Relaxed structures: I4/mmm In(001) on I-4 ZnIn2Se4(100)

13 cells of In(001) on 2 of ZnIn2Se4(100), with [2-30] along [010]; the film is strained by −3.1% and −4.3% in the plane and +7.9% along its normal. The learned potential PET-MAD placed the film on the substrate, for up to three pairs of terminations. DFT then relaxed up to 6 Å on each side of the interface, with the rest of the substrate held and the rest of the film rigid, and the same atoms of each slab alone.

The strained slab of I4/mmm In(001) alone (In65), relaxed in r2SCAN+rVV10:
65
Lattice="11.4088 0 0 0 11.5475 0 0 0 23.04" pbc="T T F"
In 7.03 1.684 6.549
In 0.01 2.571 6.548
In 1.766 5.235 6.546
In 10.542 7.013 6.547
In 7.908 8.79 6.546
In 0.887 9.678 6.546
In 5.275 10.566 6.549
In 9.662 11.456 6.547
In 2.645 0.795 6.55
In 4.4 3.461 6.554
In 8.785 4.349 6.551
In 6.154 6.127 6.55
In 3.519 7.899 6.55
In 0.449 0.35 9.006
In 4.836 1.236 9.009
In 9.225 2.126 9.008
In 2.204 3.015 9.007
In 6.593 3.903 9.009
In 10.979 4.79 9.006
In 3.959 5.68 9.008
In 8.348 6.57 9.008
In 1.324 7.454 9.007
In 5.714 8.346 9.008
In 10.103 9.234 9.005
In 3.079 10.118 9.007
In 7.47 11.009 9.006
In 2.661 0.766 11.514
In 7.049 1.655 11.514
In 0.028 2.543 11.514
In 4.416 3.431 11.514
In 8.804 4.32 11.514
In 1.783 5.208 11.514
In 6.171 6.096 11.514
In 10.559 6.984 11.514
In 3.538 7.873 11.514
In 7.926 8.761 11.514
In 0.905 9.649 11.514
In 5.293 10.537 11.514
In 9.681 11.426 11.514
In 0.464 0.317 14.015
In 4.852 1.205 14.015
In 9.24 2.093 14.015
In 2.219 2.982 14.015
In 6.607 3.87 14.015
In 10.995 4.758 14.015
In 3.975 5.646 14.015
In 8.363 6.535 14.015
In 1.342 7.423 14.015
In 5.73 8.311 14.015
In 10.118 9.199 14.015
In 3.097 10.088 14.015
In 7.485 10.976 14.015
In 2.658 0.764 16.508
In 7.046 1.653 16.508
In 0.025 2.541 16.508
In 4.413 3.429 16.508
In 8.801 4.317 16.508
In 1.781 5.206 16.508
In 6.169 6.094 16.508
In 10.557 6.982 16.508
In 3.536 7.87 16.508
In 7.924 8.759 16.508
In 0.903 9.647 16.508
In 5.291 10.535 16.508
In 9.679 11.424 16.508
